Relaxed structures from a DFT study of an SnS-type monolayer of SnSe; at -1% biaxial strain

They can include metastable forms, forms that only their symmetry keeps from distorting, and reference structures, such as a clean host or a free molecule. Many lattices were held, and may come from another functional.

A free-standing sheet (2 Se and 2 Sn atoms), relaxed in r2SCAN+rVV10:
4
Lattice="4.4365 0 0 0 4.134 0 0 0 17" pbc="T T F"
Sn 2.42 2.067 7.088
Se 0.201 0 7.239
Se 2.42 2.067 9.761
Sn 0.201 0 9.912

A free-standing sheet (2 Se and 2 Sn atoms), relaxed in r2SCAN+rVV10:
4
Lattice="4.4365 0 0 0 4.134 0 0 0 17" pbc="T T F"
Sn 2.584 2.067 6.998
Se 0.036 0 7.284
Se 2.255 2.067 9.675
Sn 0.367 0 9.96

A free-standing sheet (2 Se and 2 Sn atoms), relaxed in r2SCAN+rVV10:
4
Lattice="4.4365 0 0 0 4.134 0 0 0 17" pbc="T T F"
Sn 2.234 2.067 7.05
Se 0.208 0 7.27
Se 2.413 2.067 9.73
Sn 0.386 0 9.95

A free-standing sheet (2 Se and 2 Sn atoms), relaxed in r2SCAN+rVV10:
4
Lattice="4.4365 0 0 0 4.134 0 0 0 17" pbc="T T F"
Sn 2.42 2.138 7.078
Se 0.201 4.063 7.249
Se 2.42 1.996 9.751
Sn 0.201 0.071 9.922

A free-standing sheet (2 Se and 2 Sn atoms), relaxed in r2SCAN+rVV10 while held at one point of the path of reversal:
4
Lattice="4.4365 0 0 0 4.134 0 0 0 17" pbc="T T F"
Sn 2.234 2.065 7.031
Se 0.209 0.003 7.248
Se 2.412 2.068 9.71
Sn 0.387 4.132 9.927

A free-standing sheet (2 Se and 2 Sn atoms), relaxed in r2SCAN:
4
Lattice="4.5625 0 0 0 4.1164 0 0 0 17" pbc="T T F"
Sn 2.488 2.058 7.109
Se 0.207 0 7.226
Se 2.488 2.058 9.774
Sn 0.207 0 9.891

A free-standing sheet (2 Se and 2 Sn atoms), relaxed in r2SCAN:
4
Lattice="4.5625 0 0 0 4.1164 0 0 0 17" pbc="T T F"
Sn 2.692 2.058 7.004
Se 0.002 0 7.283
Se 2.284 2.058 9.676
Sn 0.412 0 9.954

A free-standing sheet (2 Se and 2 Sn atoms), relaxed in r2SCAN:
4
Lattice="4.5625 0 0 0 4.1164 0 0 0 17" pbc="T T F"
Sn 2.167 2.058 7.024
Se 0.225 0 7.293
Se 2.47 2.058 9.707
Sn 0.528 0 9.976

A free-standing sheet (2 Se and 2 Sn atoms), relaxed in r2SCAN:
4
Lattice="4.5625 0 0 0 4.1164 0 0 0 17" pbc="T T F"
Sn 2.488 2.15 7.098
Se 0.207 4.024 7.238
Se 2.488 1.966 9.762
Sn 0.207 0.092 9.902

A free-standing sheet (2 Se and 2 Sn atoms), relaxed in r2SCAN while held at one point of the path of reversal:
4
Lattice="4.5625 0 0 0 4.1164 0 0 0 17" pbc="T T F"
Sn 2.166 2.057 7.001
Se 0.224 4.116 7.274
Se 2.471 2.058 9.684
Sn 0.529 0.002 9.957

A free-standing sheet (2 Se and 2 Sn atoms), relaxed in PBEsol:
4
Lattice="4.194 0 0 0 4.1949 0 0 0 17" pbc="T T F"
Sn 2.288 2.097 7.14
Se 0.19 0 7.161
Se 2.287 2.097 9.839
Sn 0.19 0 9.86

A free-standing sheet (2 Se and 2 Sn atoms), relaxed in LDA:
4
Lattice="4.1554 0 0 0 4.1561 0 0 0 17" pbc="T T F"
Sn 2.267 2.078 7.135
Se 0.189 0 7.18
Se 2.266 2.078 9.82
Sn 0.188 0 9.865
